Relaxed structures: amorphous Sn62In27Al11 oxide

A learned potential made each cell by melting and quenching, and DFT then relaxed it at 0 K.

A cell of the glass, with its volume free (Al4In10O65Sn22), relaxed in r2SCAN+rVV10:
101
Lattice="10.9655 0 0 0 10.9655 0 0 0 10.9655" pbc="T T T"
Sn 3.36 9.133 0.071
Sn 2.775 1.176 0.3
O 3.964 4.507 0.397
In 5.845 3.749 0.455
O 1.426 5.06 0.526
O 6.946 8.065 0.517
O 1.491 2.649 0.58
O 9.788 1.379 0.676
O 9.158 6.262 0.83
O 2.583 7.543 1.011
O 2.054 10.416 1.073
Sn 0.642 6.758 1.222
Sn 7.247 6.38 1.526
O 8.633 10.119 1.489
Sn 6.611 9.777 1.594
O 4.04 2.093 1.685
O 4.649 9.079 1.71
O 7.29 4.279 1.814
In 9.45 4.256 1.867
In 2.752 3.957 2.033
O 10.84 8.227 2.347
O 6.622 0.803 2.384
O 5.456 6.21 2.511
In 8.902 0.973 2.596
O 10.848 5.573 2.732
Sn 3.86 7.375 2.677
In 1.08 9.883 2.817
O 2.644 5.821 3.065
O 10.647 0.271 3.344
O 9.29 2.866 3.35
Sn 5.061 1.63 3.425
O 6.932 8.988 3.421
O 7.955 6.192 3.464
O 1.629 3.401 3.641
O 2.644 8.571 3.614
O 5.24 3.567 3.748
In 9.577 7.539 4.063
Sn 6.261 5.204 4.279
O 3.244 1.318 4.365
Sn 1.139 5.252 4.371
O 5.635 0.508 5.018
Al 9.933 2.737 5.037
O 0.576 7.07 4.983
O 1.168 10.151 5.006
In 7.357 10.188 5.021
O 8.883 0.994 5.131
O 4.758 6.204 5.123
O 9.426 9.381 5.069
Al 10.602 0.07 5.17
Al 2.108 2.587 5.191
O 10.373 4.517 5.159
O 0.467 1.85 5.406
Sn 1.925 8.453 5.503
O 2.359 4.526 5.847
O 3.708 9.35 5.911
O 7.186 4.535 5.969
O 8.833 6.943 6.042
Sn 3.863 0.381 6.135
O 3.057 2.208 6.719
O 9.244 2.978 6.729
Sn 9.16 5.083 6.66
Sn 3.882 5.57 6.822
O 2.65 7.229 6.948
O 10.386 10.942 7.048
O 7.714 10.154 7.139
Sn 8.661 1.078 7.238
In 9.164 8.634 7.251
O 6.763 1.737 7.442
O 0.39 8.462 7.375
O 2.217 0.107 7.571
O 5.382 6.982 7.769
O 4.885 10.713 7.762
Sn 6.631 3.653 7.881
O 4.769 4.176 7.863
In 4.166 8.74 7.857
O 10.563 5.749 8.085
Al 2.203 1.793 8.25
O 8.134 4.84 8.443
Sn 1.211 6.982 8.53
Sn 0.696 10.184 8.495
O 1.074 3.192 8.777
O 2.702 5.658 8.772
O 8.285 7.475 8.974
O 9.2 1.379 9.173
In 5.673 0.836 9.272
O 2.188 8.804 9.286
Sn 6.371 7.27 9.53
O 9.989 9.604 9.462
O 3.392 2.289 9.56
O 1.117 0.809 9.709
O 6.369 2.734 9.772
Sn 9.366 5.876 9.793
O 4.797 8.427 9.838
Sn 2.496 4.148 10.018
Sn 10.752 2.38 10.179
O 0.108 7.059 10.233
O 6.918 10.674 10.531
O 4.155 10.931 10.549
O 6.594 5.635 10.614
Sn 8.912 10.815 10.581
O 9.798 4.048 10.703

A cell of the glass, with its volume free (Al4In10O65Sn22), relaxed in r2SCAN+rVV10:
101
Lattice="10.8217 0 0 0 10.8217 0 0 0 10.8217" pbc="T T T"
O 4.681 3.058 0.224
Sn 1.504 7.242 0.275
In 0.521 10.767 0.288
O 6.775 5.402 0.371
O 9.292 10.542 0.369
O 2.323 0.894 0.575
In 7.959 3.702 0.928
O 9.548 2.405 1.131
Sn 5.054 6.652 1.056
O 4.488 8.665 1.186
O 2.983 6.42 1.305
O 0.979 8.931 1.321
O 0.165 6.399 1.444
Al 5.116 1.747 1.508
O 6.837 10.034 1.523
O 1.097 3.696 1.615
O 8.619 7.667 1.587
O 6.866 2.024 1.718
Sn 8.369 0.648 1.845
O 4.933 4.985 2.193
O 0.464 0.794 2.291
In 2.912 4.51 2.315
O 4.406 0.357 2.469
O 3.748 2.626 2.49
Sn 10.457 7.981 2.581
Sn 2.464 1.118 2.667
O 8.285 4.666 2.793
O 6.09 7.137 2.8
Sn 10.659 2.656 2.852
Sn 7.354 8.637 2.889
Sn 4.054 9.306 3.034
O 9.039 9.808 3.123
O 8.988 1.735 3.607
In 6.39 5.152 3.628
O 2.485 10.286 3.8
O 1.476 2.262 4.072
Al 9.261 5.29 4.123
O 9.726 6.916 4.065
O 5.72 9.468 4.087
O 10.562 4.121 4.34
O 2.418 5.08 4.282
O 0.371 8.911 4.297
O 3.128 8.013 4.446
O 6.46 3.14 4.575
O 7.841 8.427 4.99
Al 1.869 9.285 5.189
Sn 9.585 9.683 5.231
Sn 8.088 2.201 5.349
O 7.872 5.44 5.324
O 5.041 5.538 5.297
O 7.919 0.177 5.427
Sn 1.521 3.657 5.472
Sn 3.229 6.412 5.618
O 3.768 2.743 5.72
Sn 6.405 9.755 5.889
O 0.093 0.059 6.06
Sn 5.4 3.763 6.212
O 3.131 10.119 6.292
O 9.632 2.809 6.451
Sn 8.152 6.952 6.628
O 1.547 8.202 6.702
O 1.997 5.196 6.776
O 5.551 0.393 6.888
Sn 3.472 1.189 6.929
O 1.584 2.208 6.943
O 9.396 8.562 7.027
O 7.037 2.886 7.083
O 6.503 8.193 7.119
O 9.698 5.795 7.344
O 3.825 7.244 7.445
Sn 10.617 1.341 7.624
O 4.836 4.721 7.869
O 8.579 0.749 7.951
In 0.153 7.313 8.074
Sn 2.89 9.116 8.11
In 8.837 4.034 8.24
O 4.751 2.138 8.414
Sn 6.681 1.262 8.537
O 7.241 6.135 8.454
O 2.817 0.325 8.639
In 2.882 5.048 8.676
Sn 5.515 7.321 8.669
O 10.375 2.845 8.982
O 0.123 10.708 9.012
In 8.954 9.878 9.193
O 4.551 9.007 9.269
O 1.593 8.381 9.437
O 6.895 10.304 9.473
O 7.367 2.94 9.63
O 2.313 3.315 9.643
O 1.144 5.832 9.595
O 9.537 7.892 9.628
In 5.695 4.21 9.701
O 4.456 6.072 9.945
Sn 3.499 1.708 10.029
O 9.233 4.934 10.343
In 0.388 3.94 10.514
O 6.465 7.872 10.522
Sn 8.275 6.73 10.627
O 5.038 0.594 10.814
Al 5.701 9.722 10.782

A cell of the glass, with its volume free (Al4In10O67Sn23), relaxed in r2SCAN+rVV10:
104
Lattice="10.9941 0 0 0 10.9941 0 0 0 10.9941" pbc="T T T"
O 10.964 1.403 0.048
O 8.072 0.72 0.196
O 1.448 3.619 0.296
O 3.247 0.606 0.41
In 1.236 10.827 0.596
Al 2.01 7.482 0.913
O 9.284 3.188 1.077
O 6.588 4.019 1.202
O 3.727 3.128 1.395
Sn 9.551 1.199 1.535
O 1.988 9.142 1.461
O 5.944 6.524 1.709
O 0.597 6.819 1.735
O 7.65 9.373 1.728
O 3.462 7.075 1.764
In 9.556 5.13 1.949
O 10.581 10.527 1.929
Sn 4.258 1.176 2.032
In 10.141 8.537 2.011
Sn 4.147 5.226 2.057
Al 7.146 7.708 2.23
O 6.182 1.481 2.315
O 8.739 6.993 2.255
O 4.847 10.262 2.338
In 1.604 3.102 2.421
O 10.954 1.987 2.956
O 2.344 4.93 3.011
In 3.478 8.947 2.999
Sn 6.752 3.229 3.062
O 8.511 1.034 3.345
O 2.849 1.635 3.353
In 6.757 10.515 3.441
O 5.027 4.221 3.539
O 8.272 4.381 3.506
O 10.779 5.054 3.71
O 6.385 8.282 3.703
Sn 1.192 6.503 3.774
O 0.084 8.256 3.819
O 3.068 7.317 4.224
Al 10.024 1.324 4.326
O 2.334 10.049 4.46
O 5.227 0.186 4.82
O 6.518 2.818 5.058
Sn 9.401 4.545 5.165
O 10.332 10.881 5.248
In 3.105 0.805 5.266
O 9.961 2.637 5.449
O 5.522 6.135 5.38
Sn 0.667 9.366 5.383
Sn 4.994 4.11 5.649
O 8.757 6.507 5.569
Sn 6.866 7.727 5.551
O 7.582 9.637 5.563
O 1.131 7.248 5.832
O 3.116 4.918 5.89
Sn 3.703 6.92 6.052
Sn 6.005 1.19 6.323
O 4.281 2.281 6.328
O 4.962 8.5 6.44
O 1.632 1.765 6.454
O 10.979 4.907 6.537
O 10.106 8.761 6.641
O 8.226 4.06 6.746
O 7.886 1.076 6.849
Sn 10.407 6.811 6.925
Sn 8.878 10.292 6.97
In 1.77 3.828 7.137
O 1.652 9.952 7.11
In 9.395 2.447 7.494
O 5.518 4.481 7.529
O 6.968 7.352 7.539
Sn 7.249 5.363 7.845
O 5.431 0.028 7.877
O 2.918 7.029 7.858
O 10.153 0.496 7.985
Sn 1.126 0.763 8.171
O 9.113 6.083 8.345
Sn 5.654 8.834 8.393
O 0.411 2.844 8.537
O 7.865 9.564 8.624
O 0.187 7.479 8.716
Sn 1.896 8.623 8.711
O 2.843 4.508 8.881
O 2.843 1.571 9.046
O 3.716 9.474 8.997
O 8.882 2.892 9.433
Al 3.457 6.152 9.386
O 5.076 7.024 9.398
Sn 4.399 0.294 9.636
O 1.17 10.276 9.613
O 7.084 4.746 9.73
Sn 9.587 7.06 9.993
O 5.185 2.128 10.173
O 2.295 7.236 10.236
O 5.844 9.862 10.279
Sn 3.315 3.192 10.351
Sn 10.61 3.33 10.392
O 7.627 7.465 10.61
In 7.208 2.735 10.665
Sn 7.834 9.747 10.685
Sn 6.151 6.049 10.813
O 4.207 5.163 10.91
O 10.119 5.359 10.893
O 9.788 8.854 10.873

A cell of the glass, with its volume free (Al4In10O67Sn23), relaxed in r2SCAN+rVV10:
104
Lattice="10.854 0 0 0 10.854 0 0 0 10.854" pbc="T T T"
O 7.902 2.968 0.01
O 10.062 5.287 0.024
Sn 1.679 1.214 0.227
O 3.183 5.52 0.227
O 7.17 8.233 0.181
O 0.62 9.679 0.347
O 3.099 10.487 0.358
O 5.713 10.744 0.464
Sn 1.152 5.353 0.551
Sn 2.486 8.543 0.834
Sn 8.934 6.904 0.861
O 1.062 7.238 1.14
Sn 7.493 10.134 1.086
Sn 5.711 6.892 1.151
Sn 3.686 3.831 1.379
O 4.318 8.189 1.538
O 2.974 1.938 1.582
Al 7.422 2.488 1.621
O 0.303 0.828 1.744
O 9.128 9.008 1.763
In 4.486 0.538 1.993
O 5.128 5.148 2.035
O 8.122 0.955 2.105
O 10.1 3.277 2.082
O 5.74 2.316 2.205
O 1.991 4.58 2.245
O 7.342 6.826 2.316
O 9.925 6.219 2.436
Sn 0.073 9.694 2.408
O 7.629 3.947 2.697
O 2.02 9.342 2.72
O 6.56 9.724 2.912
Sn 10.811 1.917 3.407
Sn 9.333 4.63 3.484
Sn 5.842 3.939 3.561
O 3.866 3.6 3.729
In 8.093 8.237 3.749
Al 1.963 4.51 4.038
O 4.022 0.547 4.066
O 10.294 8.402 4.051
O 0.353 0.024 4.169
O 1.599 2.66 4.194
In 6.916 0.401 4.3
O 2.191 6.393 4.381
O 0.227 4.864 4.456
O 9.442 2.766 4.632
In 2.577 9.917 4.68
O 8.638 10.215 4.667
O 6.354 2.345 4.797
O 8.814 6.257 4.827
Sn 0.26 6.823 4.946
O 5.745 5.304 5.02
Sn 3.334 2.194 5.173
O 3.982 8.496 5.304
In 3.945 6.34 5.535
O 6.943 8.036 5.467
O 2.703 4.308 5.786
Sn 10.187 10.081 5.854
O 1.002 8.794 5.972
O 2.414 0.723 6.232
Sn 7.25 6.187 6.213
O 7.887 4.254 6.289
O 6.38 10.651 6.337
Sn 5.477 8.867 6.632
O 10.533 1.007 6.666
Sn 6.528 2.862 6.723
O 4.56 2.485 6.815
In 9.63 2.992 6.758
O 0.105 6.061 6.857
O 5.406 6.817 7.144
O 8.01 1.716 7.38
O 2.817 6.639 7.378
Sn 1.701 4.845 7.464
O 0.736 3.122 7.582
In 2.209 8.587 7.733
O 3.958 9.663 7.74
O 9.188 9.745 7.698
Sn 1.267 1.153 7.875
O 8.019 6.704 8.009
Sn 7.429 10.815 8.171
O 0.978 10.031 8.447
O 6.237 3.805 8.512
O 3.431 4.358 8.486
O 6.445 9.021 8.575
O 5.713 0.971 8.837
O 9.163 4.001 8.757
In 9.936 6.07 8.774
Sn 4.486 2.66 8.932
O 2.808 1.43 9.203
O 1.208 5.761 9.255
Sn 3.636 6.214 9.269
Al 7.004 7.408 9.355
Al 7.559 4.204 9.632
Sn 10.19 9.82 9.626
In 4.567 10.198 9.637
O 0.048 1.148 9.726
O 2.975 8.11 9.726
O 5.395 6.758 9.948
O 9.631 7.855 9.949
O 8.389 10.666 10.09
O 7.602 5.83 10.42
In 10.004 3.044 10.655
O 4.832 3.214 10.753
O 1.214 3.276 10.809

A cell of the glass, with its volume free (Al4In10O67Sn23), relaxed in r2SCAN+rVV10:
104
Lattice="10.9301 0 0 0 10.9301 0 0 0 10.9301" pbc="T T T"
O 8.159 8.23 0.053
O 8.652 0.004 0.475
O 1.96 7.257 0.676
Al 3.848 7.926 0.71
In 4.275 1.626 0.842
O 4.926 3.618 0.795
Sn 3.532 5.063 1.008
Sn 6.873 9.797 0.986
O 0.815 10.334 0.999
Sn 7.01 3.966 1.104
O 5.606 8.245 1.129
O 10.916 2.495 1.328
O 10.707 5.775 1.317
Sn 8.863 6.645 1.352
O 10.24 8.255 1.447
O 5.319 0.043 1.565
Sn 1.214 8.587 2.021
In 8.735 1.225 2.145
O 3.135 9.112 2.056
O 4.03 6.628 2.189
O 8.72 4.688 2.327
O 2.286 4.478 2.436
In 1.186 1.25 2.637
O 7.285 2.603 2.629
O 3.193 1.07 2.652
In 10.853 4.186 2.718
O 6.173 5.056 2.712
O 7.758 7.434 2.724
O 7.628 10.494 2.797
Sn 5.829 7.125 2.945
O 10.326 0.463 3.217
Sn 4.262 10.371 3.26
O 5.663 9.014 3.748
O 0.553 8.789 3.875
Sn 7.514 4.2 3.998
O 1.24 2.882 4.055
O 0.123 5.488 4.339
Sn 2.768 4.419 4.363
O 5.433 0.571 4.656
O 9.428 3.486 4.703
O 2.914 6.444 4.749
O 3.265 9.304 4.748
O 4.402 3.479 4.761
O 8.766 8.896 4.768
Sn 7.074 10.193 4.765
Sn 10.237 10.222 4.869
O 5.774 6.812 5.038
O 8.23 5.72 5.11
In 1.01 7.2 5.078
O 1.103 0.215 5.237
O 8.587 0.565 5.418
O 6.858 2.971 5.475
Al 5.128 2.1 5.59
Al 9.832 5.167 5.645
Sn 4.176 7.66 5.87
In 7.727 7.479 6.031
In 1.256 2.249 6.076
O 3.235 1.395 6.216
O 1.85 4.326 6.189
Sn 8.647 2.454 6.281
Sn 2.55 10.281 6.376
O 10.365 6.766 6.484
O 6.802 9.264 6.548
O 1.721 8.352 6.742
O 10.488 9.735 6.93
O 10.424 1.718 6.955
O 4.183 9.296 7.089
O 9.348 4.281 7.172
O 4.028 6.237 7.316
O 5.472 1.896 7.353
Sn 2.598 4.895 7.944
Sn 0.109 7.934 7.983
Sn 9.718 0.238 8.125
O 8.142 1.518 8.083
O 8.038 6.951 8.102
O 2.461 0.047 8.322
In 3.549 1.933 8.341
O 1.653 2.971 8.395
O 6.931 4.294 8.669
O 1.46 6.334 8.665
O 4.15 3.997 8.779
Sn 8.781 5.216 8.924
In 5.406 5.804 8.912
In 4.912 9.631 8.941
Sn 6.532 2.287 9.029
O 5.881 7.776 9.002
O 9.047 9.465 8.964
Al 7.525 8.409 9.225
O 10.074 6.845 9.558
O 0.59 9.026 9.648
O 10.904 0.785 9.687
O 4.933 1.251 9.791
O 10.365 4.244 9.869
O 6.686 10.025 9.856
Sn 1.875 10.514 10.171
Sn 0.698 2.703 10.259
O 3.472 9.306 10.403
Sn 0.717 5.967 10.521
O 4.149 6.347 10.549
O 1.971 4.379 10.728
O 2.349 1.496 10.784
O 7.424 2.475 10.802
O 7.81 5.502 10.875
Sn 9.886 9.504 10.867

A cell of the glass, with its volume free (Al4In10O67Sn23), relaxed in r2SCAN+rVV10:
104
Lattice="11.0399 0 0 0 11.0399 0 0 0 11.0399" pbc="T T T"
O 10.56 5.097 0.097
O 4.754 7.444 0.252
O 4.096 1.245 0.443
O 10.263 2.551 0.431
In 1.159 6.301 0.472
O 4.471 4.49 0.609
O 7.641 7.874 0.578
O 2.227 9.274 0.674
Sn 0.115 9.56 0.691
Sn 6.375 3.816 0.822
In 7.059 9.945 1.495
O 8.167 0.629 1.56
O 8.049 3.301 1.743
In 0.628 1.748 1.787
In 9.772 4.412 1.835
O 2.523 2.535 1.944
Sn 4.536 6.227 1.878
O 2.575 6.59 1.876
O 11.01 10.935 2.021
O 6.487 5.731 2.064
Al 7.681 7.024 2.191
Sn 4.177 1.064 2.399
O 5.507 2.668 2.363
O 0.474 8.213 2.368
O 9.241 6.352 2.642
Sn 2.473 8.582 2.624
O 5.643 10.759 2.849
O 4.409 8.071 2.902
O 0.572 4.972 3.034
O 2.838 10.622 3.14
Sn 8.331 1.846 3.179
O 10.215 2.773 3.204
O 7.43 8.539 3.155
O 4.395 5.126 3.74
Sn 10.986 6.772 3.756
O 9.069 0.288 4.271
O 4.034 1.733 4.304
Sn 5.353 3.385 4.287
O 7.315 2.999 4.433
O 1.98 7.627 4.441
In 5.247 9.254 4.352
O 1.024 1.742 4.683
Sn 0.433 3.756 4.783
In 8.597 9.13 4.882
Sn 2.609 0.48 5.028
O 10.45 8.218 4.996
O 0.942 10.363 5.318
O 10.594 5.514 5.399
In 3.409 5.99 5.458
O 2.24 4.123 5.627
Sn 10.483 0.695 5.684
O 5.004 7.402 5.665
O 3.903 10.107 5.732
O 6.695 9.619 5.822
O 10.045 2.715 5.968
O 8.158 7.297 6.054
O 5.022 3.595 6.201
Sn 1.104 8.578 6.235
O 9.151 10.329 6.613
O 7.338 1.693 6.732
O 1.991 6.89 6.796
Sn 6.456 7.668 6.945
O 2.951 1.133 6.985
In 9.754 6.457 7.205
Sn 8.578 3.037 7.271
Sn 3.385 3.189 7.255
Sn 7.289 10.876 7.396
Al 3.876 10.337 7.538
O 8.104 4.903 7.553
O 11.037 0.627 7.66
O 10.782 8.265 7.717
O 2.161 9.628 7.656
O 3.638 5.112 7.769
O 5.404 0.221 7.962
O 1.471 2.973 8.163
O 0.059 5.229 8.402
Sn 1.957 5.793 8.444
O 7.075 9.008 8.372
In 10.01 10.025 8.624
Sn 1.624 0.995 8.713
O 6.112 6.599 8.655
O 4.325 8.806 8.654
O 8.373 0.342 9.013
O 9.452 2.842 9.043
Al 7.541 5.624 9.092
O 4.069 2.583 9.216
O 8.756 6.899 9.171
O 3.303 11.016 9.319
Sn 2.529 9.104 9.676
Sn 0.094 3.638 9.806
O 2.111 7.195 9.807
O 0.773 10.302 9.842
Sn 5.178 0.883 9.853
Sn 5.833 8.278 9.918
O 1.964 4.603 10.326
O 1.442 1.962 10.516
O 6.572 2.156 10.566
O 7.423 4.804 10.557
Al 9.099 7.857 10.567
In 8.59 1.56 10.687
O 9.322 9.653 10.687
O 5.94 10.172 10.752
Sn 3.132 3.065 11.035
O 10.777 7.713 11.013
